Relaxed surfaces of La3Ta3N8 (Pc)

Miller indices refer to the conventional cell with roughly a = 12.0 Å, b = 5.7 Å, c = 5.7 Å, beta = 89.8°. A slab's termination, or an adsorbate's site, needn't be the most stable one. Unless it was free, the lattice is the bulk crystal's, which may come from another functional.

A (010) slab (12 La, 32 N and 12 Ta atoms), relaxed in r2SCAN with the first 22 atoms held:
56
Lattice="5.7281 0 0 0.0508 12.032 0 0 0 26.8614" pbc="T T F"
N 2.795 2.087 11.814
Ta 2.913 0.016 12.115
Ta 2.866 3.954 12.081
La 5.719 6.022 12.131
La 5.719 10.054 12.094
La 0.089 1.972 12.17
Ta 2.864 8.107 12.173
N 2.876 9.976 12.432
N 4.483 0.249 13.318
N 1.404 4.178 13.543
N 1.415 7.525 13.546
N 4.268 4.178 13.575
N 4.279 7.525 13.572
N 1.619 0.249 13.8
N 5.74 9.976 14.686
La 2.953 1.972 14.948
Ta 5.728 8.107 14.945
Ta 0.049 0.016 15.003
Ta 5.73 3.954 15.037
La 2.855 6.022 14.986
La 2.855 10.054 15.024
N 5.659 2.087 15.304
La 2.822 6.038 7.78
N 4.808 7.045 7.891
N 3.8 3.931 8.144
N 1.808 11.996 8.29
N 5.418 10.007 9.02
La 2.759 1.908 9.197
N 1.838 7.785 9.241
La 2.858 10.094 9.242
Ta 5.313 3.898 9.263
Ta 5.561 8.08 9.254
Ta 0.218 11.978 9.334
N 0.043 2.01 9.432
N 1.22 5.132 9.559
N 3.965 11.959 10.431
N 1.83 4.701 10.62
N 1.556 7.903 10.61
N 4.355 7.926 10.888
N 4.625 4.126 11.007
N 1.116 11.809 11.028
N 3.978 11.876 16.178
N 1.437 7.904 16.505
N 1.403 4.353 16.595
N 4.382 7.966 16.619
N 4.352 4.342 16.69
N 1.141 11.931 16.764
La 0.035 6.106 17.743
Ta 2.853 8.144 17.75
La 0.081 1.87 17.797
Ta 2.837 3.976 17.762
La 0.079 10.187 17.882
Ta 3.134 12.021 17.878
N 2.712 2.052 17.992
N 2.686 9.99 18.248
N 4.723 0.024 18.842

A (100) slab (12 La, 32 N and 12 Ta atoms), relaxed in r2SCAN with the first 28 atoms held:
56
Lattice="8.0973 0 0 0.007 8.0973 0 0 0 27.672" pbc="T T F"
N 3.26 0.806 11.774
N 6.88 1.235 11.774
N 7.312 4.854 11.774
N 2.834 5.284 11.774
La 1.033 3.006 11.851
La 5.033 3.055 11.851
La 0.988 7.103 11.851
La 5.085 7.055 11.851
N 1.007 0.637 13.627
N 2.664 3.03 13.627
N 5.059 4.686 13.627
N 6.716 7.079 13.627
Ta 3.099 1.092 13.845
Ta 7.166 1.073 13.845
Ta 3.12 5.122 13.845
Ta 7.151 5.14 13.845
N 5.06 1.35 14.079
N 7.426 3.034 14.079
N 1.014 5.399 14.079
N 3.381 7.083 14.079
La 5.192 3.106 15.802
La 1.084 3.165 15.802
La 1.147 7.154 15.802
La 5.136 7.214 15.802
N 7.295 0.777 15.917
N 2.802 1.222 15.917
N 3.25 4.826 15.917
N 6.855 5.27 15.917
La 5.012 3.071 8.165
La 5.098 7.047 8.16
N 5.053 1.002 9.056
N 6.942 3.026 9.384
N 5.056 5.072 9.383
N 3.133 7.095 9.359
N 1.015 5.021 9.496
N 3.206 3.023 9.74
N 6.947 7.094 9.733
Ta 2.975 0.973 9.912
Ta 7.148 1.053 9.913
Ta 7.226 5.017 9.886
Ta 2.904 5.105 9.885
N 1.009 1.034 10.002
N 5.092 1.035 17.671
Ta 7.058 1.007 17.776
Ta 3.134 1.09 17.776
Ta 3.212 5.049 17.804
Ta 6.982 5.142 17.805
N 7.259 3.057 17.942
N 2.904 7.129 17.947
N 5.092 5.087 18.202
N 2.95 3.053 18.325
N 1.046 5.082 18.3
N 7.233 7.123 18.319
N 1.033 1.042 18.634
La 0.997 3.102 19.522
La 1.088 7.076 19.52

A (001) slab (12 La, 32 N and 12 Ta atoms), relaxed in r2SCAN with the first 22 atoms held:
56
Lattice="5.7232 0 0 0 12.0321 0 0 0 27.0921" pbc="T T F"
La 1.396 1.954 12.106
N 3.989 2.032 12.127
Ta 4.247 3.901 12.124
La 1.434 5.986 12.123
Ta 4.34 8.054 12.143
N 4.607 9.921 12.08
La 1.473 10.036 12.238
Ta 4.305 11.992 12.206
N 0.261 0.174 13.27
N 2.849 4.477 13.541
N 5.72 7.458 13.548
N 2.846 7.824 13.544
N 5.71 4.111 13.565
N 3.102 11.752 13.775
N 1.116 9.909 14.944
La 4.327 1.942 14.971
N 1.734 2.019 14.991
Ta 1.476 3.889 14.988
La 4.289 5.974 14.987
Ta 1.383 8.042 15.007
La 4.25 10.024 15.102
Ta 1.418 11.98 15.07
N 5.217 3.936 8.244
N 3.186 11.948 8.311
N 1.588 6.094 8.725
N 1.084 9.856 9.062
La 4.187 1.941 9.219
Ta 1.077 4.025 9.234
La 4.13 5.855 9.157
Ta 1.602 11.984 9.348
N 1.539 2.052 9.407
La 4.329 10.21 9.389
Ta 1.348 7.909 9.477
N 5.347 0.075 10.393
N 5.562 7.502 10.611
N 3.059 4.444 10.653
N 2.828 7.921 10.698
N 0.151 4.224 10.919
N 2.515 11.753 11.022
N 5.391 0.189 16.158
N 3.013 7.739 16.249
N 5.715 4.001 16.486
N 2.722 4.405 16.544
N 0.203 7.555 16.53
N 2.496 11.872 16.744
Ta 4.223 4.043 17.688
La 1.491 1.782 17.78
N 4.397 9.92 17.796
Ta 3.95 7.915 17.917
Ta 4.501 12.001 17.869
La 1.273 6.098 17.977
La 1.337 9.958 17.963
N 3.949 2.074 18.118
N 4.457 5.856 18.425
N 0.373 0.014 18.86
N 2.368 8.009 18.927
